Relaxed surfaces of GaCr2O5 (Cmcm)

Miller indices refer to the conventional cell with roughly a = 3.7 Å, b = 9.6 Å, c = 9.6 Å. A slab's termination, or an adsorbate's site, needn't be the most stable one. Unless it was free, the lattice is the bulk crystal's, which may come from another functional.

A (110) slab (12 Cr, 6 Ga and 30 O atoms, net moment 30 μB), relaxed in r2SCAN+rVV10 with the first 16 atoms held:
48
Lattice="5.1438 0 0 0 9.7329 0 0 0 23.1949" pbc="T T F"
O 4.934 5.515 10.547
O 4.934 9.084 10.547
O 0.451 2.433 10.797
Ga 0.863 7.3 10.954
Cr 1.34 0.583 11.134
Cr 1.34 4.283 11.134
O 2.132 5.976 11.434
O 2.132 8.623 11.434
O 2.994 1.11 11.761
O 2.994 3.756 11.761
Cr 3.786 5.45 12.061
Cr 3.786 9.149 12.061
Ga 4.263 2.433 12.241
O 4.675 7.3 12.397
O 0.192 0.649 12.648
O 0.192 4.218 12.648
O 1.209 5.593 7.198
O 1.209 9.007 7.198
O 1.913 2.433 7.535
Cr 2.615 0.615 7.773
Cr 2.615 4.252 7.773
Ga 2.178 7.3 7.767
O 3.503 5.98 7.999
O 3.503 8.619 7.999
O 4.385 1.098 8.239
O 4.385 3.768 8.239
Cr 0.01 5.453 8.588
Cr 0.01 9.147 8.588
Ga 0.447 2.433 8.813
O 0.81 7.3 9.055
O 1.513 0.592 9.267
O 1.513 4.274 9.267
O 3.612 5.459 13.928
O 3.612 9.14 13.928
O 4.316 2.433 14.14
Ga 4.679 7.3 14.381
Cr 5.116 0.586 14.607
Cr 5.116 4.28 14.607
O 0.741 5.964 14.956
O 0.741 8.635 14.956
O 1.623 1.114 15.196
O 1.623 3.753 15.196
Ga 2.948 2.433 15.428
Cr 2.511 5.481 15.422
Cr 2.511 9.118 15.422
O 3.213 7.3 15.66
O 3.917 0.726 15.997
O 3.917 4.14 15.997

A (100) slab (24 Cr, 12 Ga and 60 O atoms, net moment 60 μB), relaxed in r2SCAN+rVV10 with the first 32 atoms held:
96
Lattice="9.6208 0 0 0 9.7329 0 0 0 23.3889" pbc="T T F"
O 2.965 0.649 10.784
Cr 8.313 0.583 10.784
O 0.461 1.11 10.784
Ga 1.818 2.433 10.784
O 7.362 2.433 10.784
O 0.461 3.756 10.784
O 2.965 4.218 10.784
Cr 8.313 4.283 10.784
Cr 1.308 5.45 10.784
O 6.656 5.515 10.784
O 9.16 5.976 10.784
O 2.259 7.3 10.784
Ga 7.803 7.3 10.784
O 9.16 8.623 10.784
Cr 1.308 9.149 10.784
O 6.656 9.084 10.784
Cr 3.503 0.583 12.605
O 7.775 0.649 12.605
O 5.271 1.11 12.605
O 2.552 2.433 12.605
Ga 6.628 2.433 12.605
O 5.271 3.756 12.605
O 7.775 4.218 12.605
Cr 3.503 4.283 12.605
Cr 6.118 5.45 12.605
O 1.845 5.515 12.605
O 4.349 5.976 12.605
Ga 2.993 7.3 12.605
O 7.069 7.3 12.605
O 4.349 8.623 12.605
O 1.845 9.084 12.605
Cr 6.118 9.149 12.605
O 0.459 1.101 6.966
O 0.459 3.765 6.966
O 9.161 5.967 6.966
O 9.161 8.632 6.966
Cr 8.258 0.607 7.175
O 2.892 0.706 7.176
O 7.501 2.433 7.223
O 2.892 4.16 7.176
Cr 8.258 4.259 7.175
Cr 1.363 5.474 7.175
O 6.729 5.573 7.176
O 2.12 7.3 7.223
O 6.729 9.026 7.176
Cr 1.363 9.126 7.175
Ga 1.721 2.433 7.318
Ga 7.9 7.3 7.318
Cr 3.496 0.6 8.889
O 5.268 1.105 8.93
Ga 6.639 2.433 8.948
O 5.268 3.761 8.93
Cr 3.496 4.267 8.889
Cr 6.125 5.466 8.889
O 4.353 5.972 8.93
Ga 2.982 7.3 8.948
O 4.353 8.628 8.93
Cr 6.125 9.133 8.889
O 7.78 0.594 8.977
O 2.56 2.433 9.017
O 7.78 4.273 8.977
O 1.841 5.46 8.977
O 7.061 7.3 9.017
O 1.841 9.139 8.977
O 2.969 0.594 14.412
Ga 1.829 2.433 14.441
O 7.37 2.433 14.372
O 2.969 4.273 14.412
O 6.651 5.46 14.412
O 2.251 7.3 14.372
Ga 7.792 7.3 14.441
O 6.651 9.139 14.412
Cr 8.307 0.6 14.5
O 0.457 1.105 14.459
O 0.457 3.761 14.459
Cr 8.307 4.267 14.5
Cr 1.314 5.466 14.5
O 9.163 5.972 14.459
O 9.163 8.628 14.459
Cr 1.314 9.133 14.5
Ga 6.531 2.433 16.071
Ga 3.09 7.3 16.071
Cr 3.448 0.607 16.213
O 7.702 0.706 16.213
O 2.69 2.433 16.165
O 7.702 4.16 16.213
Cr 3.448 4.259 16.213
Cr 6.173 5.474 16.213
O 1.919 5.573 16.213
O 6.93 7.3 16.165
O 1.919 9.026 16.213
Cr 6.173 9.126 16.213
O 5.27 1.101 16.423
O 5.27 3.765 16.423
O 4.351 5.967 16.423
O 4.351 8.632 16.423

A (023) slab (16 Cr, 8 Ga and 40 O atoms, net moment 40 μB), relaxed in r2SCAN+rVV10:
64
Lattice="3.6435 0 0 1.8218 17.4065 0 0 0 24.7054" pbc="T T F"
O 3.644 2.757 7.189
O 1.822 8.273 7.546
O 3.644 5.782 7.689
O 1.822 0.506 7.825
Ga 1.822 6.443 8.013
O 1.822 11.969 7.972
Cr 3.644 1.128 8.124
Cr 1.822 9.847 8.265
Cr 3.644 3.937 8.45
Cr 3.644 12.372 8.449
O 3.644 10.339 8.51
O 1.822 4.367 8.813
O 3.644 14.292 8.825
Ga 3.644 16.179 8.813
O 1.822 16.708 9.088
O 3.644 2.297 9.502
O 1.822 6.738 9.86
O 1.822 9.762 10.222
O 3.644 12.224 10.259
O 3.644 4.611 10.598
Ga 3.644 10.359 10.674
Cr 1.822 5.07 10.764
Cr 3.644 14.026 10.806
O 3.644 16.07 10.8
O 1.822 14.406 11.165
Cr 1.822 16.442 11.168
Cr 1.822 7.907 11.283
Ga 3.644 2.695 11.372
O 3.644 8.42 11.485
O 3.644 0.83 11.685
O 1.822 3.266 11.823
O 1.822 6.267 12.213
O 3.644 10.766 12.492
O 3.644 13.767 12.882
O 1.822 16.203 13.02
O 1.822 8.613 13.22
Ga 1.822 14.337 13.333
Cr 3.644 9.126 13.423
Cr 3.644 0.591 13.537
O 3.644 2.627 13.54
O 1.822 0.963 13.906
Cr 1.822 3.007 13.899
Cr 3.644 11.963 13.942
Ga 1.822 6.674 14.031
O 1.822 12.421 14.107
O 1.822 4.809 14.446
O 3.644 7.271 14.484
O 3.644 10.295 14.846
O 1.822 14.736 15.204
O 3.644 0.325 15.617
Ga 1.822 0.853 15.892
O 1.822 2.741 15.88
O 3.644 12.666 15.892
O 1.822 6.694 16.196
Cr 1.822 4.66 16.256
Cr 1.822 13.096 16.256
Cr 3.644 7.186 16.441
Cr 1.822 15.904 16.581
O 3.644 5.064 16.734
Ga 3.644 10.59 16.693
O 3.644 16.526 16.88
O 1.822 11.251 17.016
O 3.644 8.76 17.16
O 1.822 14.276 17.516
